Relaxed point defects in Ir2BeSi (Fm-3m)

Each is one defect in a periodic cell, named by the atoms that it adds and removes. Nearby atoms may have rearranged, and its site needn't be the most stable one. Unless it was free, the lattice is the bulk crystal's, which may come from another functional.

One interstitial H atom (Be4HIr8Si4), relaxed in r2SCAN with the lattice free:
17
Lattice="-0.0372 0 -5.6365 5.6365 -0.0003 0.0372 -0.0003 -6.1174 0" pbc="T T T"
Be 2.731 -3.037 -5.582
Si 2.781 -6.095 -5.532
Be 5.513 -6.096 -5.537
Si 5.524 -3.037 -5.547
Ir 1.326 -4.576 -4.187
Ir 4.144 -4.54 -4.168
Ir 1.327 -1.497 -4.187
Ir 4.145 -1.533 -4.168
Be 2.773 -6.095 -2.797
Si 5.508 -6.095 -2.805
Si 2.765 -3.037 -2.789
Be 5.558 -3.037 -2.754
H 1.333 -6.095 -1.356
Ir 1.345 -4.432 -1.368
Ir 1.345 -1.641 -1.368
Ir 4.163 -4.577 -1.35
Ir 4.163 -1.497 -1.35
